Relaxed structures: R-3m CuInO2(01-12) on I41/a NbO2(100)

4 cells of CuInO2(01-12) on 1 of NbO2(100), with [01-1-1] along [001]; the film is strained by +3.7% and −1.7% in the plane and −0.3% along its normal. The learned potential PET-MAD placed the film on the substrate, for up to three pairs of terminations. DFT then relaxed up to 6 Å on each side of the interface, with the rest of the substrate held and the rest of the film rigid, and the same atoms of each slab alone.

The interface (36 Cu, 36 In, 64 Nb and 200 O atoms), relaxed in r2SCAN+rVV10:
336
Lattice="5.9858 0 0 0 13.6852 0 0 0 64" pbc="T T F"
O 5.246 5.159 6.842
O 5.226 12.002 6.841
O 2.233 5.157 6.877
O 2.253 11.996 6.878
O 0.7 0.311 7.901
O 0.696 3.177 7.932
O 3.791 7.154 7.902
O 3.791 10.02 7.933
O 3.783 0.438 7.999
O 3.759 3.042 8.031
Nb 3.761 5 8.001
O 0.705 7.281 7.999
O 0.723 9.885 8.033
Nb 0.722 11.843 8
Nb 0.733 5.329 8.06
Nb 3.751 12.172 8.062
Nb 2.052 1.737 8.339
Nb 2.44 8.581 8.335
Nb 5.388 1.738 8.511
Nb 5.089 8.579 8.517
O 5.229 5.137 9.461
O 2.248 5.172 9.476
O 2.238 12.019 9.476
O 5.244 11.978 9.461
O 2.506 1.6 10.134
O 1.983 8.455 10.131
O 5.174 1.679 10.321
O 5.3 8.516 10.326
Nb 0.946 1.758 11.55
O 0.76 3.716 11.508
Nb 2.452 5.073 11.522
Nb 3.54 8.605 11.547
O 3.723 10.561 11.506
Nb 2.036 11.924 11.522
O 3.784 3.545 11.551
O 0.725 6.392 11.559
O 3.836 6.625 11.56
O 0.708 10.391 11.552
O 3.765 13.233 11.56
O 0.636 13.468 11.561
Nb 3.626 1.474 11.736
Nb 5.11 5.058 11.734
Nb 0.864 8.317 11.734
Nb 5.362 11.897 11.734
O 5.222 1.717 12.962
O 5.253 8.56 12.962
O 2.31 1.705 13.15
O 2.179 8.548 13.15
O 2.179 5.137 13.488
O 2.31 11.98 13.488
O 5.253 5.126 13.676
O 5.222 11.968 13.676
Nb 5.391 1.716 14.881
Nb 5.084 8.559 14.881
O 0.683 0.169 15.024
O 3.756 0.357 15.036
O 3.749 3.09 15.034
O 0.698 3.247 15.029
Nb 3.562 5.001 15.031
Nb 0.902 5.28 15.036
O 3.807 7.011 15.024
O 0.733 7.2 15.036
O 0.74 9.933 15.034
O 3.792 10.089 15.029
Nb 0.927 11.843 15.031
Nb 3.587 12.123 15.036
Nb 2.066 1.711 15.161
Nb 2.424 8.554 15.161
O 5.246 5.128 16.409
O 5.229 11.971 16.409
O 2.194 5.133 16.566
O 2.295 11.976 16.566
O 5.187 1.71 16.915
O 5.288 8.552 16.915
O 2.253 1.714 17.072
O 2.236 8.557 17.072
Nb 5.059 5.131 18.32
Nb 5.416 11.974 18.32
Nb 3.895 1.562 18.445
O 0.756 3.753 18.448
O 0.763 6.486 18.445
Nb 0.595 8.405 18.445
O 3.733 10.595 18.448
O 3.726 13.328 18.445
Nb 0.569 1.842 18.45
O 3.69 3.596 18.452
O 3.676 6.674 18.457
Nb 3.92 8.685 18.45
O 0.799 10.439 18.452
O 0.814 13.516 18.457
Nb 2.398 5.126 18.6
Nb 2.091 11.969 18.6
O 2.26 1.717 19.805
O 2.229 8.56 19.805
O 5.172 1.705 19.993
O 5.303 8.548 19.993
O 5.303 5.137 20.331
O 5.172 11.98 20.331
O 2.229 5.126 20.519
O 2.26 11.968 20.519
Nb 2.091 1.716 21.724
Nb 2.398 8.559 21.724
O 0.814 0.169 21.867
O 3.726 0.357 21.879
O 3.733 3.09 21.876
O 0.799 3.247 21.871
Nb 3.92 5.001 21.873
Nb 0.595 5.28 21.878
O 3.676 7.011 21.867
O 0.763 7.2 21.879
O 0.756 9.933 21.876
O 3.69 10.089 21.871
Nb 0.569 11.843 21.873
Nb 3.895 12.123 21.878
Nb 5.416 1.711 22.004
Nb 5.059 8.554 22.004
O 2.236 5.128 23.252
O 2.253 11.971 23.252
O 5.288 5.133 23.409
O 5.187 11.976 23.409
O 2.295 1.71 23.758
O 2.194 8.552 23.758
O 5.229 1.714 23.915
O 5.246 8.557 23.915
Nb 2.424 5.131 25.162
Nb 2.066 11.974 25.162
Nb 3.587 1.562 25.288
Nb 0.927 1.842 25.293
O 3.792 3.596 25.295
O 0.74 3.753 25.29
O 0.733 6.486 25.287
O 3.807 6.674 25.299
Nb 0.902 8.405 25.288
Nb 3.562 8.685 25.293
O 0.698 10.439 25.295
O 3.749 10.595 25.29
O 3.756 13.328 25.287
O 0.683 13.516 25.299
Nb 5.084 5.126 25.442
Nb 5.391 11.969 25.442
O 5.222 1.717 26.648
O 5.253 8.56 26.648
O 2.31 1.705 26.836
O 2.179 8.548 26.836
O 2.179 5.137 27.173
O 2.31 11.98 27.173
O 5.253 5.126 27.361
O 5.222 11.968 27.361
Nb 5.095 8.559 28.558
O 3.761 10.054 28.631
O 0.661 0.098 28.705
Nb 5.404 1.706 28.68
O 3.739 3.079 28.662
O 0.706 3.292 28.696
Nb 3.558 4.956 28.676
Nb 0.901 5.209 28.731
O 3.802 7.019 28.743
O 0.755 9.879 28.691
Nb 0.942 11.844 28.685
Nb 3.586 12.106 28.715
O 3.775 0.323 28.78
Nb 2.058 1.681 28.839
Nb 2.435 8.556 28.775
O 0.708 7.254 29.15
O 5.243 11.646 30.012
O 5.19 5.029 30.063
O 2.259 5.088 30.247
O 2.277 11.955 30.253
O 4.984 1.88 30.745
O 4.985 8.784 30.695
O 2.454 1.787 30.803
O 2.249 8.781 30.785
O 0.533 13.432 31.534
Nb 0.576 8.088 31.569
Nb 0.688 1.82 31.661
Nb 5.334 11.914 31.844
Nb 5.062 5.076 31.927
O 3.959 13.331 31.945
O 0.717 6.294 32.043
O 3.82 6.714 32.075
O 0.797 3.681 32.247
Nb 2.527 5.148 32.244
Nb 2.13 12.434 32.249
O 3.593 10.765 32.254
O 3.768 3.596 32.373
Nb 3.761 1.619 32.492
Nb 3.63 8.834 32.474
O 2.005 0.753 33.018
O 1.854 8.259 33.088
O 5.41 8.57 33.095
O 0.769 11.19 33.084
O 5.435 1.433 33.27
O 3.019 5.601 34.356
O 2.93 12.441 34.355
O 3.15 2.252 34.566
O 3.309 9.229 34.59
Cu 4.773 5.63 35.01
In 1.79 0.553 35.145
In 1.84 3.938 35.107
In 1.899 7.418 35.061
In 1.789 10.789 35.057
Cu 4.66 12.465 35.098
Cu 4.777 2.402 35.425
Cu 4.896 9.292 35.451
O 0.545 5.719 35.589
O 0.601 2.293 35.748
O 0.698 9.096 35.749
O 0.447 12.57 35.669
O 2.306 0.53 37.214
O 2.318 4.013 37.194
O 2.361 7.357 37.159
O 2.315 10.881 37.173
Cu 4.068 3.969 37.721
Cu 4.092 7.41 37.73
Cu 4.068 10.822 37.697
Cu 4.047 0.567 37.76
In 1.079 2.277 37.831
In 1.041 5.702 37.775
In 1.14 9.12 37.824
In 1.005 12.528 37.789
O 5.765 0.574 38.37
O 5.779 3.99 38.359
O 5.807 7.419 38.353
O 5.775 10.803 38.363
O 1.469 2.27 39.916
O 1.469 5.691 39.916
O 1.469 9.113 39.916
O 1.469 12.534 39.916
In 0.203 0.565 40.491
Cu 3.195 2.281 40.491
In 0.203 3.986 40.491
Cu 3.195 5.703 40.491
In 0.203 7.408 40.491
Cu 3.195 9.124 40.491
In 0.203 10.829 40.491
Cu 3.195 12.545 40.491
O 4.92 2.282 41.068
O 4.92 5.703 41.068
O 4.92 9.124 41.068
O 4.92 12.546 41.068
O 0.591 0.559 42.621
O 0.591 3.981 42.621
O 0.591 7.402 42.621
O 0.591 10.823 42.621
Cu 2.317 0.571 43.196
In 5.311 2.276 43.196
Cu 2.317 3.992 43.196
In 5.311 5.697 43.196
Cu 2.317 7.413 43.196
In 5.311 9.118 43.196
Cu 2.317 10.835 43.196
In 5.311 12.54 43.196
O 4.042 0.571 43.773
O 4.042 3.992 43.773
O 4.042 7.414 43.773
O 4.042 10.835 43.773
O 5.699 2.27 45.326
O 5.699 5.691 45.326
O 5.699 9.113 45.326
O 5.699 12.534 45.326
In 4.433 0.565 45.901
Cu 1.438 2.281 45.901
In 4.433 3.986 45.901
Cu 1.438 5.703 45.901
In 4.433 7.408 45.901
Cu 1.438 9.124 45.901
In 4.433 10.829 45.901
Cu 1.438 12.545 45.901
O 3.164 2.282 46.478
O 3.164 5.703 46.478
O 3.164 9.124 46.478
O 3.164 12.546 46.478
O 4.821 0.559 48.031
O 4.821 3.981 48.031
O 4.821 7.402 48.031
O 4.821 10.823 48.031
Cu 0.56 0.571 48.606
In 3.555 2.276 48.606
Cu 0.56 3.992 48.606
In 3.555 5.697 48.606
Cu 0.56 7.413 48.606
In 3.555 9.118 48.606
Cu 0.56 10.835 48.606
In 3.555 12.54 48.606
O 2.286 0.571 49.183
O 2.286 3.992 49.183
O 2.286 7.414 49.183
O 2.286 10.835 49.183
O 3.943 2.27 50.736
O 3.943 5.691 50.736
O 3.943 9.113 50.736
O 3.943 12.534 50.736
In 2.677 0.565 51.311
Cu 5.668 2.281 51.311
In 2.677 3.986 51.311
Cu 5.668 5.703 51.311
In 2.677 7.408 51.311
Cu 5.668 9.124 51.311
In 2.677 10.829 51.311
Cu 5.668 12.545 51.311
O 1.408 2.282 51.888
O 1.408 5.703 51.888
O 1.408 9.124 51.888
O 1.408 12.546 51.888
O 3.116 0.566 53.417
O 3.116 3.988 53.417
O 3.116 7.409 53.417
O 3.116 10.83 53.417
Cu 4.857 0.568 53.915
Cu 4.857 3.989 53.915
Cu 4.857 7.41 53.915
Cu 4.857 10.832 53.915
In 1.876 2.279 54.016
In 1.876 5.7 54.016
In 1.876 9.121 54.016
In 1.876 12.542 54.016
O 0.592 0.567 54.493
O 0.592 3.988 54.493
O 0.592 7.409 54.493
O 0.592 10.831 54.493
O 2.19 2.275 56.176
O 2.19 5.696 56.176
O 2.19 9.118 56.176
O 2.19 12.539 56.176
In 0.775 0.569 56.628
Cu 3.967 2.278 56.624
In 0.775 3.99 56.628
Cu 3.967 5.699 56.624
In 0.775 7.412 56.628
Cu 3.967 9.12 56.624
In 0.775 10.833 56.628
Cu 3.967 12.542 56.624
O 5.684 2.279 57.231
O 5.684 5.7 57.231
O 5.684 9.121 57.231
O 5.684 12.542 57.231

The strained slab of R-3m CuInO2(01-12) alone (36 Cu, 36 In and 72 O atoms), relaxed in r2SCAN+rVV10:
144
Lattice="5.9858 0 0 0 13.6852 0 0 0 35.84" pbc="T T F"
O 3.161 2.228 6.592
O 3.161 5.65 6.592
O 3.161 9.071 6.592
O 3.161 12.492 6.592
In 2.085 0.518 7.197
Cu 4.878 2.229 7.193
In 2.085 3.939 7.197
Cu 4.878 5.65 7.193
In 2.086 7.36 7.197
Cu 4.878 9.071 7.193
In 2.086 10.782 7.198
Cu 4.878 12.493 7.193
O 0.668 2.228 7.636
O 0.668 5.65 7.636
O 0.668 9.071 7.636
O 0.668 12.492 7.636
O 2.26 0.517 9.323
O 2.26 3.939 9.323
O 2.26 7.36 9.323
O 2.26 10.781 9.323
In 0.979 2.228 9.807
In 0.98 5.65 9.807
In 0.98 9.071 9.807
In 0.979 12.492 9.807
Cu 3.983 0.517 9.898
Cu 3.983 3.938 9.898
Cu 3.983 7.36 9.897
Cu 3.983 10.781 9.898
O 5.725 0.518 10.396
O 5.725 3.939 10.396
O 5.725 7.36 10.396
O 5.725 10.782 10.396
O 1.436 2.225 11.934
O 1.436 5.646 11.934
O 1.436 9.068 11.934
O 1.436 12.489 11.934
In 0.17 0.52 12.509
Cu 3.162 2.236 12.509
In 0.17 3.941 12.509
Cu 3.162 5.658 12.509
In 0.17 7.363 12.509
Cu 3.162 9.079 12.509
In 0.17 10.784 12.509
Cu 3.162 12.501 12.509
O 4.887 2.237 13.086
O 4.887 5.658 13.086
O 4.887 9.079 13.086
O 4.887 12.501 13.086
O 0.558 0.514 14.639
O 0.558 3.936 14.639
O 0.558 7.357 14.639
O 0.558 10.778 14.639
Cu 2.284 0.526 15.214
In 5.277 2.231 15.214
Cu 2.284 3.947 15.214
In 5.277 5.652 15.214
Cu 2.284 7.368 15.214
In 5.277 9.073 15.214
Cu 2.284 10.79 15.214
In 5.277 12.495 15.214
O 4.009 0.526 15.791
O 4.009 3.947 15.791
O 4.009 7.369 15.791
O 4.009 10.79 15.791
O 5.666 2.225 17.344
O 5.666 5.646 17.344
O 5.666 9.068 17.344
O 5.666 12.489 17.344
In 4.4 0.52 17.919
Cu 1.405 2.236 17.919
In 4.4 3.941 17.919
Cu 1.405 5.658 17.919
In 4.4 7.363 17.919
Cu 1.405 9.079 17.919
In 4.4 10.784 17.919
Cu 1.405 12.501 17.919
O 3.131 2.237 18.496
O 3.131 5.658 18.496
O 3.131 9.079 18.496
O 3.131 12.501 18.496
O 4.788 0.514 20.049
O 4.788 3.936 20.049
O 4.788 7.357 20.049
O 4.788 10.778 20.049
Cu 0.527 0.526 20.624
In 3.522 2.231 20.624
Cu 0.527 3.947 20.624
In 3.522 5.652 20.624
Cu 0.527 7.368 20.624
In 3.522 9.073 20.624
Cu 0.527 10.79 20.624
In 3.522 12.495 20.624
O 2.253 0.526 21.201
O 2.253 3.947 21.201
O 2.253 7.369 21.201
O 2.253 10.79 21.201
O 3.91 2.225 22.754
O 3.91 5.646 22.754
O 3.91 9.068 22.754
O 3.91 12.489 22.754
In 2.644 0.52 23.329
Cu 5.635 2.236 23.329
In 2.644 3.941 23.329
Cu 5.635 5.658 23.329
In 2.644 7.363 23.329
Cu 5.635 9.079 23.329
In 2.644 10.784 23.329
Cu 5.635 12.501 23.329
O 1.375 2.237 23.906
O 1.375 5.658 23.906
O 1.375 9.079 23.906
O 1.375 12.501 23.906
O 3.083 0.521 25.435
O 3.083 3.943 25.435
O 3.083 7.364 25.435
O 3.083 10.785 25.435
Cu 4.824 0.523 25.933
Cu 4.824 3.944 25.933
Cu 4.824 7.365 25.933
Cu 4.824 10.787 25.933
In 1.843 2.234 26.034
In 1.843 5.655 26.034
In 1.843 9.076 26.034
In 1.843 12.498 26.034
O 0.559 0.522 26.511
O 0.559 3.943 26.511
O 0.559 7.364 26.511
O 0.559 10.786 26.511
O 2.157 2.23 28.195
O 2.157 5.651 28.195
O 2.157 9.073 28.195
O 2.157 12.494 28.195
In 0.742 0.524 28.647
Cu 3.934 2.233 28.643
In 0.742 3.945 28.647
Cu 3.934 5.654 28.643
In 0.742 7.367 28.647
Cu 3.934 9.075 28.643
In 0.742 10.788 28.647
Cu 3.934 12.497 28.643
O 5.651 2.234 29.249
O 5.651 5.655 29.249
O 5.651 9.076 29.249
O 5.651 12.498 29.249

The interface (36 Cu, 36 In, 64 Nb and 200 O atoms), relaxed in r2SCAN+rVV10:
336
Lattice="5.9858 0 0 0 13.6852 0 0 0 64" pbc="T T F"
O 2.247 1.688 6.686
O 5.225 1.68 6.66
O 2.239 8.528 6.686
O 5.245 8.522 6.66
O 3.689 6.521 7.73
O 0.797 13.363 7.726
Nb 0.73 1.835 7.818
O 3.688 3.659 7.775
O 0.794 6.401 7.825
Nb 3.754 8.677 7.82
O 0.803 10.501 7.774
O 3.689 13.244 7.828
Nb 3.747 1.511 7.873
O 0.775 3.794 7.87
Nb 0.737 8.352 7.87
O 3.709 10.637 7.867
Nb 5.046 5.095 8.181
Nb 5.429 11.939 8.172
Nb 2.394 5.099 8.349
Nb 2.096 11.942 8.352
O 2.241 1.684 9.289
O 5.243 1.673 9.275
O 2.243 8.525 9.289
O 5.228 8.515 9.274
O 5.508 5.253 9.966
O 4.971 12.094 9.961
O 2.179 5.16 10.164
O 2.309 12 10.166
Nb 2.046 1.789 11.325
O 3.749 3.117 11.312
Nb 2.44 8.63 11.323
O 0.732 9.96 11.31
O 0.789 0.217 11.351
O 3.704 0.452 11.381
O 0.727 3.298 11.378
Nb 3.945 5.079 11.376
O 3.696 7.058 11.354
O 0.78 7.298 11.385
O 3.75 10.142 11.377
Nb 0.543 11.921 11.376
Nb 5.366 1.757 11.547
Nb 5.105 8.603 11.548
Nb 0.636 5.369 11.577
Nb 3.858 12.209 11.572
O 2.236 5.128 12.811
O 2.253 11.971 12.811
O 5.288 5.133 12.967
O 5.187 11.976 12.967
O 2.295 1.71 13.317
O 2.194 8.552 13.317
O 5.229 1.714 13.473
O 5.246 8.557 13.473
Nb 2.424 5.131 14.721
Nb 2.066 11.974 14.721
Nb 3.587 1.562 14.847
O 0.74 3.753 14.849
O 0.733 6.486 14.846
Nb 0.902 8.405 14.847
O 3.749 10.595 14.849
O 3.756 13.328 14.846
Nb 0.927 1.842 14.852
O 3.792 3.596 14.854
O 3.807 6.674 14.858
Nb 3.562 8.685 14.852
O 0.698 10.439 14.854
O 0.683 13.516 14.858
Nb 5.084 5.126 15.001
Nb 5.391 11.969 15.001
O 5.222 1.717 16.206
O 5.253 8.56 16.206
O 2.31 1.705 16.395
O 2.179 8.548 16.395
O 2.179 5.137 16.732
O 2.31 11.98 16.732
O 5.253 5.126 16.92
O 5.222 11.968 16.92
Nb 5.391 1.716 18.126
Nb 5.084 8.559 18.126
O 0.683 0.169 18.269
O 3.756 0.357 18.28
O 3.749 3.09 18.278
O 0.698 3.247 18.273
Nb 3.562 5.001 18.275
Nb 0.902 5.28 18.28
O 3.807 7.011 18.269
O 0.733 7.2 18.28
O 0.74 9.933 18.278
O 3.792 10.089 18.273
Nb 0.927 11.843 18.275
Nb 3.587 12.123 18.28
Nb 2.066 1.711 18.405
Nb 2.424 8.554 18.405
O 5.246 5.128 19.653
O 5.229 11.971 19.653
O 2.194 5.133 19.81
O 2.295 11.976 19.81
O 5.187 1.71 20.159
O 5.288 8.552 20.159
O 2.253 1.714 20.316
O 2.236 8.557 20.316
Nb 5.059 5.131 21.564
Nb 5.416 11.974 21.564
Nb 3.895 1.562 21.69
Nb 0.569 1.842 21.695
O 3.69 3.596 21.696
O 0.756 3.753 21.692
O 0.763 6.486 21.689
O 3.676 6.674 21.701
Nb 0.595 8.405 21.69
Nb 3.92 8.685 21.695
O 0.799 10.439 21.696
O 3.733 10.595 21.692
O 3.726 13.328 21.689
O 0.814 13.516 21.701
Nb 2.398 5.126 21.844
Nb 2.091 11.969 21.844
O 2.26 1.717 23.049
O 2.229 8.56 23.049
O 5.172 1.705 23.237
O 5.303 8.548 23.237
O 5.303 5.137 23.575
O 5.172 11.98 23.575
O 2.229 5.126 23.763
O 2.26 11.968 23.763
Nb 2.091 1.716 24.968
Nb 2.398 8.559 24.968
O 0.814 0.169 25.111
O 3.726 0.357 25.123
O 3.733 3.09 25.12
O 0.799 3.247 25.116
Nb 3.92 5.001 25.117
Nb 0.595 5.28 25.122
O 3.676 7.011 25.111
O 0.763 7.2 25.123
O 0.756 9.933 25.12
O 3.69 10.089 25.116
Nb 0.569 11.843 25.117
Nb 3.895 12.123 25.122
Nb 5.416 1.711 25.248
Nb 5.059 8.554 25.248
O 2.236 5.128 26.496
O 2.253 11.971 26.496
O 5.288 5.133 26.653
O 5.187 11.976 26.653
O 2.295 1.71 27.002
O 2.194 8.552 27.002
O 5.229 1.714 27.159
O 5.246 8.557 27.159
Nb 2.346 5.139 28.4
Nb 3.572 1.564 28.539
Nb 0.947 1.827 28.524
O 3.741 3.618 28.544
Nb 0.918 8.456 28.533
Nb 3.541 8.719 28.507
O 0.689 10.39 28.533
O 3.756 10.601 28.512
Nb 2.076 11.983 28.513
O 0.676 13.58 28.545
O 0.718 3.801 28.587
Nb 5.034 5.13 28.608
O 3.761 6.666 28.579
O 3.772 13.352 28.588
O 0.701 6.468 28.677
Nb 5.432 11.979 28.661
O 5.259 1.839 29.861
O 5.184 8.621 29.863
O 2.283 1.744 30.091
O 2.232 8.537 30.085
O 5.1 5.049 30.64
O 2.365 5.076 30.59
O 2.467 11.882 30.569
O 5.019 11.873 30.625
O 0.648 0.174 31.646
Nb 0.766 11.829 31.561
Nb 5.311 1.715 31.703
Nb 0.791 5.285 31.685
Nb 5.061 8.567 31.692
O 3.801 7.026 31.946
O 0.625 7.223 31.899
O 3.786 0.385 32.002
O 0.689 3.238 31.996
O 0.726 9.879 32.025
Nb 1.985 1.664 32.145
Nb 2.409 8.516 32.13
O 3.708 3.008 32.211
Nb 3.734 4.983 32.242
Nb 3.723 12.103 32.219
O 3.76 10.032 32.266
O 2.084 12.192 33.108
O 2.114 5.322 33.153
O 5.369 12.055 33.211
O 5.347 5.183 33.251
O 2.114 1.134 34.021
O 2.244 8.012 34.022
Cu 3.726 0.786 34.892
Cu 3.845 7.685 34.884
O 1.759 3.701 35.023
O 1.839 10.594 35.038
In 0.504 12.153 35.07
In 0.475 5.293 35.151
In 0.627 2.026 35.308
In 0.765 8.887 35.313
Cu 3.534 10.477 35.538
O 5.389 0.295 35.593
Cu 3.449 3.591 35.557
O 5.485 7.175 35.588
O 5.306 10.462 35.823
O 5.222 3.635 35.855
O 0.956 5.449 37.296
O 0.963 12.318 37.254
O 0.978 1.928 37.404
O 1.015 8.777 37.424
In 5.681 0.251 37.892
Cu 2.717 1.951 37.936
In 5.726 3.699 37.937
Cu 2.688 5.412 37.888
In 5.701 7.109 37.9
In 5.758 10.556 37.917
Cu 2.692 12.262 37.855
Cu 2.747 8.806 37.956
O 4.448 1.968 38.476
O 4.423 5.412 38.465
O 4.48 8.824 38.471
O 4.423 12.241 38.462
O 0.138 0.266 40.026
O 0.138 3.687 40.026
O 0.138 7.108 40.026
O 0.138 10.53 40.026
Cu 1.864 0.277 40.602
In 4.858 1.982 40.602
Cu 1.864 3.698 40.602
In 4.858 5.403 40.602
Cu 1.864 7.12 40.602
In 4.858 8.825 40.602
Cu 1.864 10.541 40.602
In 4.858 12.246 40.602
O 3.59 0.277 41.178
O 3.59 3.699 41.178
O 3.59 7.12 41.178
O 3.59 10.541 41.178
O 5.246 1.976 42.732
O 5.246 5.397 42.732
O 5.246 8.819 42.732
O 5.246 12.24 42.732
In 3.98 0.271 43.307
Cu 0.986 1.988 43.307
In 3.98 3.692 43.307
Cu 0.986 5.409 43.307
In 3.98 7.114 43.307
Cu 0.986 8.83 43.307
In 3.98 10.535 43.307
Cu 0.986 12.252 43.307
O 2.712 1.988 43.883
O 2.712 5.409 43.883
O 2.712 8.831 43.883
O 2.712 12.252 43.883
O 4.368 0.266 45.437
O 4.368 3.687 45.437
O 4.368 7.108 45.437
O 4.368 10.53 45.437
Cu 0.108 0.277 46.012
In 3.102 1.982 46.012
Cu 0.108 3.698 46.012
In 3.102 5.403 46.012
Cu 0.108 7.12 46.012
In 3.102 8.825 46.012
Cu 0.108 10.541 46.012
In 3.102 12.246 46.012
O 1.833 0.277 46.589
O 1.833 3.699 46.589
O 1.833 7.12 46.589
O 1.833 10.541 46.589
O 3.49 1.976 48.142
O 3.49 5.397 48.142
O 3.49 8.819 48.142
O 3.49 12.24 48.142
In 2.224 0.271 48.717
Cu 5.216 1.988 48.717
In 2.224 3.692 48.717
Cu 5.216 5.409 48.717
In 2.224 7.114 48.717
Cu 5.216 8.83 48.717
In 2.224 10.535 48.717
Cu 5.216 12.252 48.717
O 0.956 1.988 49.294
O 0.956 5.409 49.294
O 0.956 8.831 49.294
O 0.956 12.252 49.294
O 2.612 0.266 50.847
O 2.612 3.687 50.847
O 2.612 7.108 50.847
O 2.612 10.53 50.847
Cu 4.338 0.277 51.422
In 1.346 1.982 51.422
Cu 4.338 3.698 51.422
In 1.346 5.403 51.422
Cu 4.338 7.12 51.422
In 1.346 8.825 51.422
Cu 4.338 10.541 51.422
In 1.346 12.246 51.422
O 0.077 0.277 51.999
O 0.077 3.699 51.999
O 0.077 7.12 51.999
O 0.077 10.541 51.999
O 1.786 1.983 53.528
O 1.786 5.405 53.528
O 1.786 8.826 53.528
O 1.786 12.247 53.528
Cu 3.526 1.985 54.026
Cu 3.526 5.406 54.026
Cu 3.526 8.827 54.026
Cu 3.526 12.249 54.026
In 0.546 0.274 54.127
In 0.546 3.695 54.127
In 0.546 7.117 54.127
In 0.546 10.538 54.127
O 5.247 1.984 54.603
O 5.247 5.405 54.603
O 5.247 8.826 54.603
O 5.247 12.248 54.603
O 0.86 0.271 56.287
O 0.86 3.692 56.287
O 0.86 7.113 56.287
O 0.86 10.535 56.287
Cu 2.637 0.273 56.735
In 5.43 1.986 56.739
Cu 2.637 3.695 56.735
In 5.43 5.407 56.739
Cu 2.637 7.116 56.735
In 5.43 8.829 56.739
Cu 2.637 10.537 56.735
In 5.43 12.25 56.739
O 4.353 0.274 57.342
O 4.353 3.695 57.342
O 4.353 7.117 57.342
O 4.353 10.538 57.342
